Relaxed surfaces of Tl4Te3O9 (P31)

Miller indices refer to the conventional cell with roughly a = 10.2 Å, c = 10.8 Å. A slab's termination, or an adsorbate's site, needn't be the most stable one. Unless it was free, the lattice is the bulk crystal's, which may come from another functional.

A (10-11) slab (54 O, 18 Te and 24 Tl atoms), relaxed in r2SCAN with the first 39 atoms held:
96
Lattice="10.1172 0 0 5.0586 13.9328 0 0 0 27.6824" pbc="T T F"
Tl 3.955 2.598 11.091
Tl 14.408 12.498 11.709
O 9.889 12.04 11.867
Tl 9.056 7.772 11.978
O 9.29 3.018 12.18
Te 7.81 1.921 12.416
O 4.421 7.032 12.376
Te 2.877 6.004 12.549
Te 8.272 11.378 12.496
Tl 6.262 5.515 13.227
O 8.752 0.596 13.442
Tl 1.118 1.755 13.507
O 3.723 4.572 13.535
O 9.19 9.968 13.483
Tl 11.608 11.048 13.67
Tl 4.959 9.524 14.012
Tl 4.629 1.078 14.512
Tl 9.766 5.398 14.744
O 6.948 7.983 15.059
O 6.86 10.913 15.147
O 7.117 2.112 15.349
O 12.253 6.508 15.339
O 11.358 13.118 15.331
O 4.504 12.245 15.531
Tl 8.293 0.182 15.617
O 1.478 3.526 15.56
O 5.304 5.876 15.632
Tl 8.544 9.498 15.583
Tl 3.398 4.703 15.769
Te 6.371 12.566 15.92
O 10.004 7.821 15.993
O 10.196 1.288 16.05
Te 11.888 8.121 16.234
O 10.363 10.727 16.182
O 8.792 13.156 16.229
O 4.479 8.515 16.285
O 4.744 3.002 16.354
Te 6.636 3.353 16.677
O 9.157 3.88 16.857
Tl 4.856 1.439 7.173
Tl 9.701 6.522 7.55
Tl 4.726 10.893 7.643
O 6.931 2.626 8.097
O 11.872 13.656 8.111
O 11.478 4.657 8.404
O 12.102 7.498 8.405
O 7.016 11.936 8.398
O 10.173 11.463 8.539
O 4.57 3.926 8.575
O 6.672 9.039 8.57
Tl 8.376 1.09 8.798
Tl 3.221 5.697 8.875
O 10.189 2.252 8.971
Te 6.435 4.224 9.014
O 5.095 6.795 8.997
Tl 8.393 10.328 9.032
O 14.902 13.314 8.95
Te 6.665 13.612 9.213
O 9.755 8.574 9.342
O 4.374 0.154 9.385
O 8.922 4.815 9.394
Te 10.851 12.904 9.565
Te 11.652 8.84 9.654
O 4.157 9.413 9.76
Te 10.465 3.901 9.85
Te 5.624 8.308 9.991
O 6.306 3.532 10.736
O 7.883 0.763 10.929
O 3.008 5.003 10.957
O 6.697 13.142 11.008
O 11.63 7.847 11.221
O 7.78 10.146 11.166
Te 5.932 7.383 16.584
Te 10.386 12.464 16.909
Te 10.66 2.79 17.095
O 7.804 9.187 17.679
O 6.258 12.094 17.723
O 12.988 13.546 17.749
O 2.735 4.616 17.944
O 11.844 7.711 18.05
Tl 14.063 11.102 17.961
O 6.62 2.404 18.285
Tl 9.345 6.785 18.419
Tl 3.96 1.964 18.63
O 5.142 6.029 18.696
O 9.48 11.299 18.848
O 9.764 1.471 18.987
Te 8.104 10.124 19.28
Te 8.27 0.434 19.412
Te 3.525 5.463 19.418
Tl 6.489 13.546 19.821
Tl 11.519 9.596 19.898
O 9.195 8.81 20.039
Tl 6.705 4.333 20.112
O 14.273 12.902 20.077
O 4.253 3.917 20.196

A (20-21) slab (81 O, 27 Te and 36 Tl atoms), relaxed in r2SCAN with the first 81 atoms held:
144
Lattice="10.1172 0 0 5.0586 23.3706 0 0 0 29.7625" pbc="T T F"
Te 5.927 20.696 11.409
Tl 9.014 1.19 11.607
Tl 6.55 10.025 11.611
O 4.132 8.938 11.747
O 7.117 15.294 11.761
O 7.903 22.792 11.95
Te 7.936 4.873 12.009
Tl 10.017 8.667 12.383
O 4.232 1.909 12.526
O 4.744 16.439 12.462
O 6.299 12.489 12.596
Tl 8.293 13.526 12.58
O 10.196 14.71 12.672
Te 6.636 16.868 12.669
O 9.157 17.424 12.688
O 11.904 21.309 12.714
Tl 1.203 4.603 12.801
O 9.563 11.713 13.043
Te 2.751 0.928 13.072
O 11.919 10.326 13.063
Te 10.654 16.454 13.208
Te 11.43 12.132 13.321
O 8.782 3.79 13.37
O 3.733 12.787 13.444
Tl 9.35 20.883 13.374
O 12.872 18.482 13.51
O 4.831 20.491 13.658
O 1.89 7.498 13.833
Tl 3.485 9.1 13.893
O 5.304 10.45 14.107
Tl 6.177 1.088 14.164
Tl 4.708 4.934 14.286
Te 5.327 12.322 14.279
O 6.612 16.283 14.432
O 8.752 23.33 14.44
O 7.194 6.168 14.531
Te 13.33 20.041 14.454
O 4.946 7.615 14.774
O 8.07 13.515 14.811
Te 6.829 7.972 14.917
O 9.538 8.364 14.851
O 10.363 5.65 14.996
Tl 3.998 16.441 15.009
O 11.334 12.125 15.182
Tl 9.687 0.733 15.323
Tl 8.456 4.567 15.468
Te 10.986 7.368 15.47
O 6.537 3.381 15.612
O 9.48 15.849 15.606
Tl 9.014 11.233 15.669
Tl 6.55 20.067 15.673
O 2.058 1.966 15.822
O 4.132 18.98 15.808
O 2.844 9.465 16.011
Te 7.936 14.916 16.07
Tl 10.017 18.709 16.444
O 9.803 3.111 16.523
Tl 3.234 0.198 16.641
O 4.232 11.952 16.588
O 5.137 1.382 16.733
Te 1.577 3.54 16.731
O 4.099 4.097 16.749
O 6.299 22.532 16.658
O 6.845 7.981 16.775
Tl 11.32 14.645 16.862
Te 2.751 10.971 17.133
O 11.919 20.369 17.124
O 9.563 21.755 17.104
Te 5.596 3.126 17.269
Tl 4.291 7.555 17.435
O 8.782 13.833 17.431
Te 11.43 22.175 17.383
O 13.851 22.83 17.506
O 7.813 5.154 17.571
O 9.889 7.163 17.72
O 12.007 17.541 17.894
Tl 13.602 19.142 17.954
Tl 6.177 11.131 18.226
O 5.304 20.493 18.169
Tl 4.708 14.977 18.347
O 1.553 2.955 18.494
Tl 4.51 3.475 6.805
O 7.979 5.152 7.561
O 5.107 5.569 7.743
Te 6.673 6.442 8.174
Tl 4.972 22.164 8.345
O 6.246 2.498 8.452
Tl 8.274 3.392 8.634
O 1.897 0.398 8.726
O 9.61 1.754 8.825
O 4.435 8.363 9.123
Te 1.433 2.171 9.171
O 3.65 2.686 9.28
O 6.923 20.977 9.728
O 5.167 0.306 9.758
Tl 8.473 22.452 9.868
O 6.657 6.035 9.98
Te 5.269 2.168 10.057
Te 3.577 9.691 10.098
O 4.792 11.089 10.133
Tl 9.879 18.132 10.173
Tl 4.126 6.268 10.419
O 12.225 19.426 10.48
O 9.987 20.925 10.68
O 8.059 3.398 10.797
O 5.24 19.03 10.828
Te 11.869 21.245 10.846
O 14.653 21.789 10.855
O 1.27 1.988 11.001
Tl 4.52 13.644 11.068
Tl 13.548 17.96 11.504
O 9.467 5.776 11.552
O 11.65 16.784 11.58
Te 5.319 22.372 18.362
O 3.72 10.125 18.495
Te 8.329 6.633 18.595
O 4.878 17.57 18.603
O 7.095 16.205 18.738
O 2.893 0.238 18.847
Te 6.701 18.046 18.942
O 9.494 18.202 18.916
Tl 9.04 3.102 19.091
O 10.537 15.532 19.22
O 11.324 22.258 19.244
Tl 1.463 6.107 19.425
Tl 8.537 14.697 19.439
O 4.662 2.437 19.464
Te 11.025 17.363 19.512
O 9.287 5.56 19.834
O 6.874 13.066 19.831
Tl 9.003 21.454 19.843
O 12.754 19.415 20.015
Te 3.166 1.569 20.162
O 14.377 21.829 20.438
Tl 6.455 0.988 20.779
O 6.476 18.332 20.756
O 5.033 14.906 20.891
O 4.137 0.381 21.24
Te 12.983 20.865 21.215
Te 6.348 13.77 21.495
O 7.921 14.818 21.532
Tl 4.262 17.402 21.651
Tl 6.255 20.649 21.98
O 14.059 19.949 22.425
